Relaxed structures: Pnma Ru4Si3(001) on P63/mmc Zr(10-10)

4 cells of Ru4Si3(001) on 5 of Zr(10-10), with [100] along [0001]; the film is strained by +0.9% and −0.6% in the plane and −0.1% along its normal. The learned potential PET-MAD placed the film on the substrate, for up to three pairs of terminations. DFT then relaxed up to 6 Å on each side of the interface, with the rest of the substrate held and the rest of the film rigid, and the same atoms of each slab alone.

The interface (64 Ru, 48 Si and 50 Zr atoms), relaxed in r2SCAN+rVV10:
162
Lattice="0 5.1401 0 -16.1816 0 0 0 0 43.2" pbc="T T F"
Zr -12.961 3.857 6.989
Zr -9.725 3.857 6.989
Zr -6.489 3.857 6.989
Zr -3.252 3.857 6.989
Zr -0.016 3.857 6.989
Zr -14.577 1.286 7.874
Zr -11.341 1.286 7.874
Zr -8.104 1.286 7.874
Zr -4.868 1.286 7.874
Zr -1.632 1.286 7.874
Zr -14.571 3.86 9.674
Zr -11.335 3.86 9.674
Zr -8.098 3.86 9.674
Zr -4.862 3.86 9.674
Zr -1.626 3.86 9.674
Zr -12.952 1.29 10.584
Zr -9.716 1.29 10.584
Zr -6.48 1.29 10.584
Zr -3.243 1.29 10.584
Zr -0.007 1.29 10.584
Zr -12.945 3.855 12.441
Zr -9.709 3.855 12.441
Zr -6.473 3.855 12.441
Zr -3.236 3.855 12.441
Zr 0 3.855 12.441
Zr -14.563 1.285 13.375
Zr -11.327 1.285 13.375
Zr -8.091 1.285 13.375
Zr -4.854 1.285 13.375
Zr -1.618 1.285 13.375
Zr -14.548 3.743 15.317
Zr -1.635 3.74 15.318
Zr -11.29 3.929 15.277
Zr -8.092 3.946 15.284
Zr -4.893 3.927 15.277
Zr -12.847 1.342 16.016
Zr -3.334 1.337 16.014
Zr -0.002 0.82 16.116
Zr -9.7 1.436 16.113
Zr -6.483 1.436 16.113
Zr -9.781 4.318 18.105
Zr -6.406 4.319 18.105
Zr -14.722 2.075 18.225
Zr -1.465 2.075 18.227
Zr -13.039 4.476 18.181
Zr -3.148 4.476 18.18
Zr -8.093 1.81 19.003
Zr -11.642 1.924 18.969
Zr -4.546 1.924 18.968
Zr -0.003 4.611 19.337
Si -13.945 0.749 20.488
Si -2.243 0.748 20.488
Ru -13.967 3.287 20.547
Ru -2.221 3.287 20.547
Si -10.008 0.58 20.603
Si -6.179 0.58 20.603
Ru -10.036 3.203 20.638
Ru -6.15 3.204 20.638
Ru -0.003 1.514 21.143
Ru -12.048 1.535 21.672
Ru -4.139 1.536 21.673
Ru -8.094 1.568 21.724
Si -12.102 3.941 21.972
Si -4.085 3.942 21.973
Si -0.003 3.734 22.056
Si -8.094 3.944 22.053
Ru -14.209 5.052 22.696
Ru -1.979 5.052 22.696
Ru -10.109 5.012 22.82
Ru -6.079 5.012 22.821
Ru -14.224 2.466 23.204
Ru -1.963 2.466 23.205
Ru -10.104 2.453 23.351
Ru -6.083 2.453 23.351
Si -0.003 1.232 23.794
Si -12.165 1.353 24.123
Si -4.022 1.353 24.123
Si -8.094 1.344 24.187
Ru -12.193 4.058 24.463
Ru -8.094 4.067 24.531
Ru -3.994 4.058 24.463
Ru -0.003 4.088 24.476
Ru -14.162 0.732 25.472
Ru -10.14 0.705 25.511
Ru -6.047 0.705 25.511
Ru -2.025 0.732 25.472
Si -14.194 3.251 25.51
Si -10.155 3.309 25.547
Si -6.033 3.309 25.547
Si -1.994 3.251 25.51
Si -12.139 5.026 26.718
Si -8.094 5.026 26.718
Si -4.048 5.026 26.718
Si -0.003 5.026 26.718
Ru -12.139 2.355 26.78
Ru -8.094 2.355 26.78
Ru -4.048 2.355 26.78
Ru -0.003 2.355 26.78
Ru -14.162 4.129 27.803
Ru -10.116 4.129 27.803
Ru -6.071 4.129 27.803
Ru -2.026 4.129 27.803
Si -14.162 1.458 27.865
Si -10.117 1.458 27.865
Si -6.071 1.458 27.865
Si -2.026 1.458 27.865
Ru -12.139 0.626 29.111
Ru -8.094 0.626 29.111
Ru -4.048 0.626 29.111
Ru -0.003 0.626 29.111
Si -12.139 3.207 29.063
Si -8.094 3.207 29.063
Si -4.048 3.207 29.063
Si -0.003 3.207 29.063
Ru -14.162 2.426 30.103
Ru -10.116 2.426 30.103
Ru -6.071 2.426 30.103
Ru -2.026 2.426 30.103
Si -14.162 0.018 30.523
Si -10.116 0.018 30.523
Si -6.071 0.018 30.523
Si -2.026 0.018 30.523
Ru -12.139 4.031 31.322
Ru -8.094 4.031 31.322
Ru -4.048 4.031 31.322
Ru -0.003 4.031 31.322
Ru -12.137 1.468 31.791
Ru -8.092 1.468 31.791
Ru -4.047 1.468 31.791
Ru -0.001 1.468 31.791
Si -14.16 2.542 32.703
Si -10.115 2.542 32.703
Si -6.069 2.542 32.703
Si -2.024 2.542 32.703
Ru -14.161 4.997 32.986
Ru -10.116 4.997 32.986
Ru -6.07 4.997 32.986
Ru -2.025 4.997 32.986
Ru -12.14 3.24 33.932
Ru -8.095 3.24 33.932
Ru -4.049 3.24 33.932
Ru -0.004 3.24 33.932
Si -12.139 0.641 34.041
Si -8.094 0.641 34.041
Si -4.048 0.641 34.041
Si -0.003 0.641 34.041
Ru -14.161 1.614 35.2
Ru -10.116 1.614 35.2
Ru -6.07 1.614 35.2
Ru -2.025 1.614 35.2
Si -14.164 4.066 35.294
Si -10.118 4.066 35.294
Si -6.073 4.066 35.294
Si -2.027 4.066 35.294
Ru -12.141 4.923 36.247
Ru -8.095 4.923 36.247
Ru -4.05 4.923 36.247
Ru -0.005 4.923 36.247
Si -12.137 2.448 36.269
Si -8.091 2.448 36.269
Si -4.046 2.448 36.269
Si -0.001 2.448 36.269

The strained slab of Pnma Ru4Si3(001) alone (64 Ru and 48 Si atoms), relaxed in r2SCAN+rVV10:
112
Lattice="0 5.1401 0 -16.1816 0 0 0 0 28.8" pbc="T T F"
Si -14.03 0.716 6.57
Si -10.248 0.715 6.57
Si -5.939 0.717 6.571
Si -2.158 0.716 6.57
Ru -14.223 3.348 6.69
Ru -10.056 3.348 6.69
Ru -6.132 3.349 6.69
Ru -1.965 3.348 6.69
Ru -8.094 1.224 7.405
Ru -0.003 1.224 7.405
Ru -12.139 1.683 7.613
Ru -4.048 1.684 7.614
Si -12.139 4.12 7.685
Si -4.048 4.121 7.684
Si -8.094 3.704 7.986
Si -0.003 3.704 7.986
Ru -14.103 5.031 8.809
Ru -10.175 5.031 8.809
Ru -6.012 5.031 8.809
Ru -2.085 5.031 8.809
Ru -14.254 2.454 9.212
Ru -10.024 2.455 9.212
Ru -6.164 2.454 9.212
Ru -1.933 2.455 9.212
Si -8.094 1.227 9.865
Si -0.003 1.227 9.865
Si -12.139 1.263 9.981
Si -4.048 1.263 9.982
Ru -12.139 3.948 10.371
Ru -4.048 3.947 10.371
Ru -8.094 4.066 10.422
Ru -0.003 4.066 10.422
Ru -14.134 0.687 11.442
Ru -10.144 0.687 11.442
Ru -6.044 0.687 11.442
Ru -2.053 0.687 11.442
Si -14.175 3.241 11.484
Si -10.104 3.241 11.485
Si -6.084 3.241 11.484
Si -2.013 3.241 11.485
Ru -12.139 2.334 12.72
Ru -8.094 2.334 12.72
Ru -4.048 2.334 12.72
Ru -0.003 2.334 12.72
Si -12.139 5.005 12.658
Si -8.094 5.005 12.658
Si -4.048 5.005 12.658
Si -0.003 5.005 12.658
Ru -14.162 4.108 13.743
Ru -10.116 4.108 13.743
Ru -6.071 4.108 13.743
Ru -2.026 4.108 13.743
Si -14.162 1.438 13.805
Si -10.117 1.438 13.805
Si -6.071 1.438 13.805
Si -2.026 1.438 13.805
Si -12.139 3.187 15.003
Si -8.094 3.187 15.003
Si -4.048 3.187 15.003
Si -0.003 3.187 15.003
Ru -12.139 0.605 15.051
Ru -8.094 0.605 15.051
Ru -4.048 0.605 15.051
Ru -0.003 0.605 15.051
Ru -14.162 2.405 16.044
Ru -10.116 2.405 16.044
Ru -6.071 2.405 16.044
Ru -2.026 2.405 16.044
Si -14.162 5.138 16.463
Si -10.116 5.138 16.463
Si -6.071 5.138 16.463
Si -2.026 5.138 16.463
Ru -12.139 4.011 17.263
Ru -8.094 4.011 17.263
Ru -4.048 4.011 17.263
Ru -0.003 4.011 17.263
Ru -12.137 1.447 17.732
Ru -8.092 1.447 17.732
Ru -4.047 1.447 17.732
Ru -0.001 1.447 17.732
Si -14.16 2.521 18.643
Si -10.115 2.521 18.643
Si -6.069 2.521 18.643
Si -2.024 2.521 18.643
Ru -14.161 4.977 18.927
Ru -10.116 4.977 18.927
Ru -6.07 4.977 18.927
Ru -2.025 4.977 18.927
Ru -12.14 3.22 19.872
Ru -8.095 3.22 19.872
Ru -4.049 3.22 19.872
Ru -0.004 3.22 19.872
Si -12.139 0.62 19.981
Si -8.094 0.62 19.981
Si -4.048 0.62 19.981
Si -0.003 0.62 19.981
Ru -14.161 1.594 21.14
Ru -10.116 1.594 21.14
Ru -6.07 1.594 21.14
Ru -2.025 1.594 21.14
Si -14.164 4.046 21.235
Si -10.118 4.046 21.235
Si -6.073 4.046 21.235
Si -2.027 4.046 21.235
Si -12.137 2.428 22.209
Si -8.091 2.428 22.209
Si -4.046 2.428 22.209
Si -0.001 2.428 22.209
Ru -12.141 4.903 22.187
Ru -8.095 4.903 22.187
Ru -4.05 4.903 22.187
Ru -0.005 4.903 22.187

The interface (64 Ru, 48 Si and 50 Zr atoms), relaxed in r2SCAN+rVV10:
162
Lattice="0 5.1401 0 -16.1816 0 0 0 0 43.2" pbc="T T F"
Zr -12.961 3.857 6.951
Zr -9.725 3.857 6.951
Zr -6.489 3.857 6.951
Zr -3.252 3.857 6.951
Zr -0.016 3.857 6.951
Zr -14.577 1.286 7.836
Zr -11.341 1.286 7.836
Zr -8.104 1.286 7.836
Zr -4.868 1.286 7.836
Zr -1.632 1.286 7.836
Zr -14.571 3.86 9.636
Zr -11.335 3.86 9.636
Zr -8.098 3.86 9.636
Zr -4.862 3.86 9.636
Zr -1.626 3.86 9.636
Zr -12.952 1.29 10.546
Zr -9.716 1.29 10.546
Zr -6.48 1.29 10.546
Zr -3.243 1.29 10.546
Zr -0.007 1.29 10.546
Zr -12.945 3.855 12.403
Zr -9.709 3.855 12.403
Zr -6.473 3.855 12.403
Zr -3.236 3.855 12.403
Zr 0 3.855 12.403
Zr -14.563 1.285 13.337
Zr -11.327 1.285 13.337
Zr -8.091 1.285 13.337
Zr -4.854 1.285 13.337
Zr -1.618 1.285 13.337
Zr -8.058 3.932 15.2
Zr -4.855 3.926 15.222
Zr -1.651 3.932 15.199
Zr -14.591 3.777 15.37
Zr -11.299 3.773 15.366
Zr -12.935 0.943 15.917
Zr -9.584 1.373 16.033
Zr -0.129 1.375 16.035
Zr -6.464 1.386 16.098
Zr -3.246 1.387 16.098
Zr -6.523 4.109 18.05
Zr -3.185 4.108 18.049
Zr -16.163 4.199 18.139
Zr -9.729 4.202 18.137
Zr -14.436 1.789 18.233
Zr -11.458 1.792 18.239
Zr -12.946 4.374 18.904
Zr -4.854 1.545 19.015
Zr -8.391 1.606 18.994
Zr -1.318 1.605 18.994
Si -15.117 0.318 20.478
Si -10.771 0.317 20.479
Ru -15.1 2.954 20.541
Ru -10.789 2.954 20.543
Si -6.771 0.248 20.625
Si -2.937 0.247 20.625
Ru -6.8 2.951 20.603
Ru -2.908 2.951 20.604
Ru -12.944 1.121 21.24
Si -12.944 3.758 21.603
Si -8.853 3.868 21.581
Si -0.853 3.868 21.581
Ru -8.833 1.168 21.713
Ru -0.874 1.168 21.712
Si -4.854 3.9 21.684
Ru -4.854 1.215 21.797
Si -14.95 2.055 22.828
Si -10.938 2.055 22.828
Si -6.887 2.136 22.941
Si -2.82 2.136 22.941
Ru -14.907 4.711 22.85
Ru -10.981 4.712 22.851
Ru -6.874 4.665 22.95
Ru -2.832 4.665 22.95
Ru -12.944 2.824 23.824
Ru -8.94 2.939 23.896
Ru -0.767 2.939 23.895
Ru -4.853 2.936 23.967
Si -12.944 0.089 24.328
Si -8.931 0.206 24.254
Si -4.853 0.229 24.287
Si -0.776 0.206 24.254
Ru -14.957 1.278 25.11
Ru -10.931 1.278 25.111
Ru -6.909 1.284 25.136
Ru -2.798 1.284 25.136
Ru -14.967 3.858 25.587
Ru -10.921 3.858 25.587
Ru -6.876 3.858 25.587
Ru -2.831 3.858 25.587
Si -12.944 2.731 26.387
Si -8.899 2.731 26.387
Si -4.853 2.731 26.387
Si -0.808 2.731 26.387
Ru -12.944 0.323 26.806
Ru -8.899 0.323 26.806
Ru -4.853 0.323 26.806
Ru -0.808 0.323 26.806
Ru -14.967 2.123 27.799
Ru -10.921 2.123 27.799
Ru -6.876 2.123 27.799
Ru -2.831 2.123 27.799
Si -14.967 4.681 27.846
Si -10.921 4.681 27.846
Si -6.876 4.681 27.846
Si -2.831 4.681 27.846
Si -12.944 1.29 29.044
Si -8.899 1.29 29.044
Si -4.853 1.29 29.044
Si -0.808 1.29 29.044
Ru -12.944 3.76 29.106
Ru -8.899 3.76 29.106
Ru -4.853 3.76 29.106
Ru -0.808 3.76 29.106
Ru -14.967 0.393 30.13
Ru -10.921 0.393 30.13
Ru -6.876 0.393 30.13
Ru -2.831 0.393 30.13
Si -14.967 2.863 30.192
Si -10.922 2.863 30.192
Si -6.876 2.863 30.192
Si -2.831 2.863 30.192
Ru -12.944 2.031 31.438
Ru -8.899 2.031 31.438
Ru -4.853 2.031 31.438
Ru -0.808 2.031 31.438
Si -12.944 4.612 31.39
Si -8.899 4.612 31.39
Si -4.854 4.612 31.39
Si -0.808 4.612 31.39
Ru -14.966 3.836 32.437
Ru -10.921 3.836 32.437
Ru -6.876 3.836 32.437
Ru -2.83 3.836 32.437
Si -14.963 1.453 32.925
Si -10.918 1.453 32.925
Si -6.872 1.453 32.925
Si -2.827 1.453 32.925
Ru -12.943 0.273 33.637
Ru -8.897 0.273 33.637
Ru -4.852 0.273 33.637
Ru -0.806 0.273 33.637
Ru -12.942 2.839 34.055
Ru -8.896 2.839 34.055
Ru -4.851 2.839 34.055
Ru -0.806 2.839 34.055
Si -14.96 4.019 34.939
Si -10.915 4.019 34.939
Si -6.87 4.019 34.939
Si -2.824 4.019 34.939
Ru -14.964 1.281 35.379
Ru -10.918 1.281 35.379
Ru -6.873 1.281 35.379
Ru -2.828 1.281 35.379
Ru -12.939 4.496 36.206
Ru -8.894 4.496 36.206
Ru -4.848 4.496 36.206
Ru -0.803 4.496 36.206
Si -12.942 2.008 36.293
Si -8.897 2.008 36.293
Si -4.851 2.008 36.293
Si -0.806 2.008 36.293

The strained slab of Pnma Ru4Si3(001) alone (64 Ru and 48 Si atoms), relaxed in r2SCAN+rVV10:
112
Lattice="0 5.1401 0 -16.1816 0 0 0 0 28.8" pbc="T T F"
Si -14.965 0.361 6.558
Si -10.919 0.361 6.558
Si -6.874 0.361 6.558
Si -2.829 0.361 6.558
Ru -14.965 2.969 6.586
Ru -10.919 2.969 6.586
Ru -6.874 2.969 6.586
Ru -2.829 2.969 6.586
Si -12.942 3.842 7.543
Si -8.897 3.843 7.543
Si -4.851 3.842 7.543
Si -0.806 3.843 7.543
Ru -12.942 1.188 7.596
Ru -8.897 1.188 7.596
Ru -4.851 1.188 7.596
Ru -0.806 1.188 7.596
Si -14.965 2.15 8.818
Si -10.919 2.15 8.818
Si -6.874 2.15 8.818
Si -2.829 2.15 8.818
Ru -14.965 4.682 8.865
Ru -10.92 4.682 8.865
Ru -6.874 4.682 8.864
Ru -2.829 4.682 8.865
Ru -12.942 2.925 9.857
Ru -8.897 2.926 9.857
Ru -4.851 2.926 9.857
Ru -0.806 2.926 9.857
Si -12.942 0.252 10.117
Si -8.897 0.253 10.116
Si -4.851 0.253 10.116
Si -0.806 0.253 10.117
Ru -14.965 1.292 11.056
Ru -10.919 1.292 11.056
Ru -6.874 1.292 11.055
Ru -2.829 1.292 11.056
Ru -14.965 3.866 11.52
Ru -10.919 3.866 11.52
Ru -6.874 3.866 11.52
Ru -2.829 3.866 11.52
Si -12.942 2.739 12.319
Si -8.897 2.739 12.319
Si -4.851 2.739 12.319
Si -0.806 2.739 12.319
Ru -12.942 0.331 12.739
Ru -8.897 0.331 12.739
Ru -4.851 0.331 12.739
Ru -0.806 0.331 12.739
Ru -14.965 2.131 13.731
Ru -10.919 2.131 13.731
Ru -6.874 2.131 13.731
Ru -2.829 2.131 13.731
Si -14.965 4.69 13.779
Si -10.919 4.69 13.779
Si -6.874 4.69 13.779
Si -2.829 4.69 13.779
Si -12.942 1.299 14.977
Si -8.897 1.299 14.977
Si -4.851 1.299 14.977
Si -0.806 1.299 14.977
Ru -12.942 3.768 15.039
Ru -8.897 3.768 15.039
Ru -4.851 3.768 15.039
Ru -0.806 3.768 15.039
Ru -14.965 0.402 16.062
Ru -10.919 0.402 16.062
Ru -6.874 0.402 16.062
Ru -2.829 0.402 16.062
Si -14.965 2.871 16.124
Si -10.92 2.871 16.124
Si -6.874 2.871 16.124
Si -2.829 2.871 16.124
Si -12.942 4.62 17.322
Si -8.897 4.62 17.322
Si -4.851 4.62 17.322
Si -0.806 4.62 17.322
Ru -12.942 2.039 17.37
Ru -8.897 2.039 17.37
Ru -4.851 2.039 17.37
Ru -0.806 2.039 17.37
Ru -14.964 3.844 18.37
Ru -10.919 3.844 18.37
Ru -6.874 3.844 18.37
Ru -2.828 3.844 18.37
Si -14.961 1.462 18.858
Si -10.916 1.462 18.858
Si -6.87 1.462 18.858
Si -2.825 1.462 18.858
Ru -12.941 0.281 19.57
Ru -8.895 0.281 19.57
Ru -4.85 0.281 19.57
Ru -0.804 0.281 19.57
Ru -12.94 2.847 19.988
Ru -8.894 2.847 19.988
Ru -4.849 2.847 19.988
Ru -0.804 2.847 19.988
Si -14.959 4.028 20.872
Si -10.913 4.028 20.872
Si -6.868 4.028 20.872
Si -2.822 4.028 20.872
Ru -14.962 1.289 21.311
Ru -10.916 1.289 21.311
Ru -6.871 1.289 21.311
Ru -2.825 1.289 21.311
Ru -12.937 4.504 22.139
Ru -8.892 4.504 22.139
Ru -4.846 4.504 22.139
Ru -0.801 4.504 22.139
Si -12.94 2.017 22.226
Si -8.895 2.017 22.226
Si -4.849 2.017 22.226
Si -0.804 2.017 22.226

The interface (64 Ru, 48 Si and 50 Zr atoms), relaxed in r2SCAN+rVV10:
162
Lattice="0 5.1401 0 -16.1816 0 0 0 0 43.2" pbc="T T F"
Zr -12.961 3.857 7.062
Zr -9.725 3.857 7.062
Zr -6.489 3.857 7.062
Zr -3.252 3.857 7.062
Zr -0.016 3.857 7.062
Zr -14.577 1.286 7.948
Zr -11.341 1.286 7.948
Zr -8.104 1.286 7.948
Zr -4.868 1.286 7.948
Zr -1.632 1.286 7.948
Zr -14.571 3.86 9.748
Zr -11.335 3.86 9.748
Zr -8.098 3.86 9.748
Zr -4.862 3.86 9.748
Zr -1.626 3.86 9.748
Zr -12.952 1.29 10.658
Zr -9.716 1.29 10.658
Zr -6.48 1.29 10.658
Zr -3.243 1.29 10.658
Zr -0.007 1.29 10.658
Zr -12.945 3.855 12.515
Zr -9.709 3.855 12.515
Zr -6.473 3.855 12.515
Zr -3.236 3.855 12.515
Zr 0 3.855 12.515
Zr -14.563 1.285 13.449
Zr -11.327 1.285 13.449
Zr -8.091 1.285 13.449
Zr -4.854 1.285 13.449
Zr -1.618 1.285 13.449
Zr -14.57 3.927 15.347
Zr -11.366 3.938 15.324
Zr -1.594 3.933 15.323
Zr -8.131 3.81 15.483
Zr -4.828 3.789 15.466
Zr -6.445 0.971 16.043
Zr -3.134 1.373 16.142
Zr -12.958 1.397 16.198
Zr -9.838 1.381 16.15
Zr -0.002 1.395 16.198
Zr -12.904 4.124 18.179
Zr -0.065 4.125 18.18
Zr -9.697 4.229 18.287
Zr -3.279 4.236 18.277
Zr -7.975 1.84 18.361
Zr -5.003 1.853 18.382
Zr -6.487 4.423 19.02
Zr -14.575 1.574 19.084
Zr -11.068 1.62 19.068
Zr -1.903 1.623 19.066
Si -8.635 0.39 20.621
Si -4.33 0.384 20.623
Si -12.673 0.303 20.745
Si -0.297 0.305 20.744
Ru -12.623 2.995 20.7
Ru -8.644 2.996 20.674
Ru -4.324 2.996 20.68
Ru -0.345 2.996 20.7
Ru -6.482 1.207 21.541
Si -6.483 3.771 21.741
Si -10.574 3.896 21.746
Si -2.392 3.897 21.748
Ru -14.575 1.321 21.949
Ru -10.603 1.264 21.879
Ru -2.365 1.265 21.881
Si -14.575 3.881 21.857
Ru -8.475 4.756 22.917
Ru -4.492 4.756 22.921
Si -8.494 2.147 22.97
Si -4.473 2.147 22.973
Ru -12.569 4.682 23.011
Ru -0.398 4.682 23.011
Si -12.548 2.221 23.065
Si -0.419 2.221 23.065
Si -6.484 0.448 24.119
Ru -6.484 2.987 24.081
Si -10.504 0.438 24.196
Si -2.463 0.439 24.197
Si -14.574 0.456 24.233
Ru -10.48 3.044 24.167
Ru -2.486 3.044 24.169
Ru -14.574 3.019 24.262
Ru -8.49 1.25 25.23
Ru -4.477 1.251 25.232
Ru -12.531 1.251 25.252
Ru -0.436 1.25 25.252
Si -12.535 3.665 25.601
Si -8.497 3.66 25.609
Si -4.47 3.663 25.607
Si -0.432 3.665 25.601
Ru -14.575 4.756 26.428
Ru -10.529 4.756 26.428
Ru -6.484 4.756 26.428
Ru -2.438 4.756 26.428
Ru -14.575 2.186 26.914
Ru -10.529 2.186 26.914
Ru -6.484 2.186 26.914
Ru -2.438 2.186 26.914
Si -12.552 1.059 27.714
Si -8.506 1.059 27.714
Si -4.461 1.059 27.714
Si -0.415 1.059 27.714
Ru -12.552 3.791 28.133
Ru -8.506 3.791 28.133
Ru -4.461 3.791 28.133
Ru -0.415 3.791 28.133
Ru -14.574 0.451 29.125
Ru -10.529 0.451 29.125
Ru -6.484 0.451 29.125
Ru -2.438 0.451 29.125
Si -14.575 3.009 29.173
Si -10.529 3.009 29.173
Si -6.484 3.009 29.173
Si -2.438 3.009 29.173
Ru -12.552 2.088 30.433
Ru -8.506 2.088 30.433
Ru -4.461 2.088 30.433
Ru -0.415 2.088 30.433
Si -12.552 4.759 30.371
Si -8.506 4.759 30.371
Si -4.461 4.759 30.371
Si -0.415 4.759 30.371
Si -14.575 1.191 31.519
Si -10.529 1.191 31.519
Si -6.484 1.191 31.519
Si -2.438 1.191 31.519
Ru -14.574 3.862 31.456
Ru -10.529 3.862 31.456
Ru -6.483 3.862 31.456
Ru -2.438 3.862 31.456
Si -12.551 2.921 32.709
Si -8.505 2.921 32.709
Si -4.46 2.921 32.709
Si -0.414 2.921 32.709
Ru -12.551 0.338 32.803
Ru -8.506 0.338 32.803
Ru -4.46 0.338 32.803
Ru -0.415 0.338 32.803
Ru -14.573 2.123 33.727
Ru -10.527 2.123 33.727
Ru -6.482 2.123 33.727
Ru -2.437 2.123 33.727
Si -14.573 4.686 33.936
Si -10.528 4.686 33.936
Si -6.482 4.686 33.936
Si -2.437 4.686 33.936
Ru -12.553 3.627 35.008
Ru -8.507 3.627 35.008
Ru -4.462 3.627 35.008
Ru -0.416 3.627 35.008
Ru -12.546 1.13 35.443
Ru -8.501 1.13 35.443
Ru -4.456 1.13 35.443
Ru -0.41 1.13 35.443
Si -14.575 2.701 36.142
Si -10.529 2.701 36.142
Si -6.484 2.701 36.142
Si -2.438 2.701 36.142
Ru -14.572 0.034 36.205
Ru -10.526 0.034 36.205
Ru -6.481 0.034 36.205
Ru -2.435 0.034 36.205

The strained slab of Pnma Ru4Si3(001) alone (64 Ru and 48 Si atoms), relaxed in r2SCAN+rVV10:
112
Lattice="0 5.1401 0 -16.1816 0 0 0 0 28.8" pbc="T T F"
Si -12.553 0.409 6.683
Si -8.508 0.409 6.683
Si -4.463 0.409 6.683
Si -0.417 0.409 6.683
Ru -12.553 3.016 6.718
Ru -8.508 3.016 6.718
Ru -4.463 3.016 6.718
Ru -0.417 3.016 6.718
Si -14.576 3.853 7.697
Si -10.531 3.853 7.697
Si -6.485 3.853 7.697
Si -2.44 3.853 7.697
Ru -14.576 1.249 7.756
Ru -10.531 1.249 7.756
Ru -6.485 1.249 7.756
Ru -2.44 1.249 7.756
Si -12.553 2.234 8.937
Si -8.508 2.234 8.937
Si -4.463 2.234 8.937
Si -0.417 2.234 8.937
Ru -12.553 4.74 8.977
Ru -8.508 4.74 8.977
Ru -4.463 4.74 8.977
Ru -0.417 4.74 8.977
Si -14.576 0.494 10.073
Si -10.531 0.494 10.073
Si -6.485 0.494 10.073
Si -2.44 0.494 10.073
Ru -14.576 3.031 10.099
Ru -10.531 3.031 10.099
Ru -6.485 3.031 10.099
Ru -2.44 3.031 10.099
Ru -12.553 1.317 11.182
Ru -8.508 1.317 11.182
Ru -4.463 1.317 11.182
Ru -0.417 1.317 11.182
Si -12.553 3.737 11.473
Si -8.508 3.737 11.473
Si -4.463 3.737 11.473
Si -0.417 3.737 11.473
Ru -14.576 4.79 12.327
Ru -10.531 4.79 12.327
Ru -6.485 4.79 12.327
Ru -2.44 4.79 12.327
Ru -14.576 2.22 12.813
Ru -10.531 2.22 12.813
Ru -6.485 2.22 12.813
Ru -2.44 2.22 12.813
Si -12.553 1.093 13.613
Si -8.508 1.093 13.613
Si -4.463 1.093 13.613
Si -0.417 1.093 13.613
Ru -12.553 3.826 14.032
Ru -8.508 3.826 14.032
Ru -4.463 3.826 14.032
Ru -0.417 3.826 14.032
Ru -14.576 0.485 15.025
Ru -10.53 0.485 15.025
Ru -6.485 0.485 15.025
Ru -2.44 0.485 15.025
Si -14.576 3.044 15.072
Si -10.531 3.044 15.072
Si -6.485 3.044 15.072
Si -2.44 3.044 15.072
Ru -12.553 2.122 16.332
Ru -8.508 2.122 16.332
Ru -4.463 2.122 16.332
Ru -0.417 2.122 16.332
Si -12.553 4.793 16.27
Si -8.508 4.793 16.27
Si -4.463 4.793 16.27
Si -0.417 4.793 16.27
Si -14.576 1.226 17.418
Si -10.531 1.226 17.418
Si -6.485 1.226 17.418
Si -2.44 1.226 17.418
Ru -14.576 3.896 17.356
Ru -10.53 3.896 17.356
Ru -6.485 3.896 17.356
Ru -2.44 3.896 17.356
Si -12.552 2.955 18.608
Si -8.507 2.955 18.608
Si -4.461 2.955 18.608
Si -0.416 2.955 18.608
Ru -12.553 0.373 18.702
Ru -8.507 0.373 18.702
Ru -4.462 0.373 18.702
Ru -0.416 0.373 18.702
Ru -14.574 2.158 19.626
Ru -10.529 2.158 19.626
Ru -6.483 2.158 19.626
Ru -2.438 2.158 19.626
Si -14.575 4.721 19.835
Si -10.529 4.721 19.835
Si -6.484 4.721 19.835
Si -2.438 4.721 19.835
Ru -12.554 3.662 20.907
Ru -8.509 3.662 20.907
Ru -4.463 3.662 20.907
Ru -0.418 3.662 20.907
Ru -12.548 1.165 21.342
Ru -8.503 1.165 21.342
Ru -4.457 1.165 21.342
Ru -0.412 1.165 21.342
Si -14.576 2.736 22.041
Si -10.531 2.736 22.041
Si -6.485 2.736 22.041
Si -2.44 2.736 22.041
Ru -14.573 0.069 22.104
Ru -10.528 0.069 22.104
Ru -6.482 0.069 22.104
Ru -2.437 0.069 22.104
